Relaxed crystal structures

Cs6NbSb3 (P21/m), relaxed in r2SCAN+rVV10:
{"group": "P2_1/m", "cell": {"a": 10.904, "b": 6.579, "c": 12.695, "beta": 101.01}, "sites": [["Cs", "2e", 0.0469, 0.25, 0.0831], ["Cs", "2e", 0.053, 0.25, 0.4397], ["Cs", "2e", 0.3706, 0.25, 0.9842], ["Cs", "2e", 0.3781, 0.25, 0.3193], ["Cs", "2e", 0.3973, 0.25, 0.6337], ["Cs", "2e", 0.7423, 0.25, 0.2127], ["Nb", "2e", 0.8277, 0.25, 0.7231], ["Sb", "2e", 0.0782, 0.25, 0.7657], ["Sb", "2e", 0.6887, 0.25, 0.8802], ["Sb", "2e", 0.7123, 0.25, 0.5172]]}

Cs6BSb3 (P21/m), relaxed in r2SCAN+rVV10:
{"group": "P2_1/m", "cell": {"a": 10.458, "b": 6.364, "c": 12.331, "beta": 100.95}, "sites": [["Cs", "2e", 0.0493, 0.25, 0.084], ["Cs", "2e", 0.0551, 0.25, 0.4401], ["Cs", "2e", 0.3644, 0.25, 0.9772], ["Cs", "2e", 0.3785, 0.25, 0.3216], ["Cs", "2e", 0.3915, 0.25, 0.6295], ["Cs", "2e", 0.7488, 0.25, 0.2223], ["B", "2e", 0.8203, 0.25, 0.7205], ["Sb", "2e", 0.0429, 0.25, 0.7618], ["Sb", "2e", 0.7018, 0.25, 0.863], ["Sb", "2e", 0.7215, 0.25, 0.5389]]}

Fr6AlSb3 (P21/m), relaxed in r2SCAN+rVV10:
{"group": "P2_1/m", "cell": {"a": 10.983, "b": 6.641, "c": 12.81, "beta": 101.33}, "sites": [["Fr", "2e", 0.0428, 0.25, 0.0796], ["Fr", "2e", 0.0538, 0.25, 0.4454], ["Fr", "2e", 0.3714, 0.25, 0.9829], ["Fr", "2e", 0.3812, 0.25, 0.3227], ["Fr", "2e", 0.4011, 0.25, 0.6369], ["Fr", "2e", 0.7406, 0.25, 0.2157], ["Al", "2e", 0.827, 0.25, 0.7217], ["Sb", "2e", 0.0712, 0.25, 0.7671], ["Sb", "2e", 0.6949, 0.25, 0.8764], ["Sb", "2e", 0.7135, 0.25, 0.5204]]}

Fr6ScSb3 (P21/m), relaxed in r2SCAN+rVV10:
{"group": "P2_1/m", "cell": {"a": 11.227, "b": 6.704, "c": 13.036, "beta": 101.63}, "sites": [["Fr", "2e", 0.0426, 0.25, 0.0756], ["Fr", "2e", 0.0506, 0.25, 0.4473], ["Fr", "2e", 0.3744, 0.25, 0.9871], ["Fr", "2e", 0.3888, 0.25, 0.3297], ["Fr", "2e", 0.3952, 0.25, 0.6421], ["Fr", "2e", 0.7409, 0.25, 0.2089], ["Sc", "2e", 0.8271, 0.25, 0.7216], ["Sb", "2e", 0.0798, 0.25, 0.7686], ["Sb", "2e", 0.6896, 0.25, 0.8796], ["Sb", "2e", 0.7106, 0.25, 0.5123]]}

Cs6YSb3 (P21/m), relaxed in r2SCAN+rVV10:
{"group": "P2_1/m", "cell": {"a": 11.289, "b": 6.629, "c": 13.114, "beta": 101.45}, "sites": [["Cs", "2e", 0.0372, 0.25, 0.0692], ["Cs", "2e", 0.0491, 0.25, 0.4545], ["Cs", "2e", 0.3734, 0.25, 0.9891], ["Cs", "2e", 0.3952, 0.25, 0.3371], ["Cs", "2e", 0.3938, 0.25, 0.6436], ["Cs", "2e", 0.743, 0.25, 0.206], ["Y", "2e", 0.826, 0.25, 0.7212], ["Sb", "2e", 0.0891, 0.25, 0.7721], ["Sb", "2e", 0.6794, 0.25, 0.8833], ["Sb", "2e", 0.7087, 0.25, 0.5022]]}

Cs6AlSb3 (P63/mmc), relaxed in r2SCAN+rVV10:
{"group": "P6_3/mmc", "cell": {"a": 12.53, "c": 6.49}, "sites": [["Cs", "6h", 0.5461, 0.0922, 0.25], ["Cs", "6h", 0.8739, 0.7478, 0.25], ["Al", "2c", "1/3", "2/3", 0.25], ["Sb", "6h", 0.212, 0.424, 0.25]]}

Cs6AlSb3 (P63/mmc), relaxed in r2SCANh:
{"group": "P6_3/mmc", "cell": {"a": 12.694, "c": 6.561}, "sites": [["Cs", "6h", 0.5454, 0.0908, 0.25], ["Cs", "6h", 0.8711, 0.7422, 0.25], ["Al", "2c", "1/3", "2/3", 0.25], ["Sb", "6h", 0.2132, 0.4264, 0.25]]}

Cs6ScSb3 (P21/m), relaxed in r2SCAN+rVV10:
{"group": "P2_1/m", "cell": {"a": 11.076, "b": 6.567, "c": 12.898, "beta": 101.33}, "sites": [["Cs", "2e", 0.0402, 0.25, 0.0722], ["Cs", "2e", 0.0487, 0.25, 0.45], ["Cs", "2e", 0.3724, 0.25, 0.9862], ["Cs", "2e", 0.3904, 0.25, 0.3317], ["Cs", "2e", 0.3957, 0.25, 0.6397], ["Cs", "2e", 0.7425, 0.25, 0.2089], ["Sc", "2e", 0.8264, 0.25, 0.7214], ["Sb", "2e", 0.0812, 0.25, 0.7688], ["Sb", "2e", 0.6855, 0.25, 0.88], ["Sb", "2e", 0.71, 0.25, 0.5108]]}

Li6YSb3 (R-3m), relaxed in r2SCAN:
{"group": "R-3m", "cell": {"a": 4.563, "c": 32.915}, "sites": [["Li", "6c", 0, 0, 0.1077], ["Li", "6c", 0, 0, 0.1935], ["Li", "6c", 0, 0, 0.412], ["Y", "3a", 0, 0, 0], ["Sb", "3b", 0, 0, 0.5], ["Sb", "6c", 0, 0, 0.2793]]}

Na6LaSb3 (R-3m), relaxed in r2SCAN:
{"group": "R-3m", "cell": {"a": 5.106, "c": 36.173}, "sites": [["Na", "6c", 0, 0, 0.1072], ["Na", "6c", 0, 0, 0.1957], ["Na", "6c", 0, 0, 0.4064], ["La", "3a", 0, 0, 0], ["Sb", "3b", 0, 0, 0.5], ["Sb", "6c", 0, 0, 0.2852]]}

Li6LaSb3 (R-3m), relaxed in r2SCAN:
{"group": "R-3m", "cell": {"a": 4.632, "c": 33.843}, "sites": [["Li", "6c", 0, 0, 0.1088], ["Li", "6c", 0, 0, 0.1926], ["Li", "6c", 0, 0, 0.4147], ["La", "3a", 0, 0, 0], ["Sb", "3b", 0, 0, 0.5], ["Sb", "6c", 0, 0, 0.2761]]}

Li6AcSb3 (R-3m), relaxed in r2SCAN:
{"group": "R-3m", "cell": {"a": 4.679, "c": 34.533}, "sites": [["Li", "6c", 0, 0, 0.1096], ["Li", "6c", 0, 0, 0.1919], ["Li", "6c", 0, 0, 0.4166], ["Ac", "3a", 0, 0, 0], ["Sb", "3b", 0, 0, 0.5], ["Sb", "6c", 0, 0, 0.2737]]}

Li6AcSb3 (R-3m), relaxed in r2SCAN+rVV10:
{"group": "R-3m", "cell": {"a": 4.66, "c": 34.405}, "sites": [["Li", "6c", 0, 0, 0.1096], ["Li", "6c", 0, 0, 0.1919], ["Li", "6c", 0, 0, 0.4167], ["Ac", "3a", 0, 0, 0], ["Sb", "3b", 0, 0, 0.5], ["Sb", "6c", 0, 0, 0.2736]]}

Li6AcSb3 (R-3m), relaxed in r2SCAN+rVV10:
{"group": "R-3m", "cell": {"a": 4.664, "c": 68.738}, "sites": [["Li", "3a", 0, 0, 0], ["Li", "3b", 0, 0, 0.5], ["Li", "6c", 0, 0, 0.3486], ["Li", "6c", 0, 0, 0.2358], ["Li", "6c", 0, 0, 0.111], ["Li", "6c", 0, 0, 0.4597], ["Li", "6c", 0, 0, 0.1528], ["Ac", "6c", 0, 0, 0.0559], ["Sb", "6c", 0, 0, 0.3073], ["Sb", "6c", 0, 0, 0.419], ["Sb", "6c", 0, 0, 0.1941]]}

Li6AcSb3 (Immm), relaxed in r2SCAN+rVV10:
{"group": "Immm", "cell": {"a": 4.876, "b": 14.612, "c": 6.915}, "sites": [["Li", "4j", 0.5, 0, 0.3097], ["Li", "8l", 0, 0.1851, 0.2787], ["Ac", "2a", 0, 0, 0], ["Sb", "2c", 0.5, 0.5, 0], ["Sb", "4h", 0, 0.3447, 0.5]]}
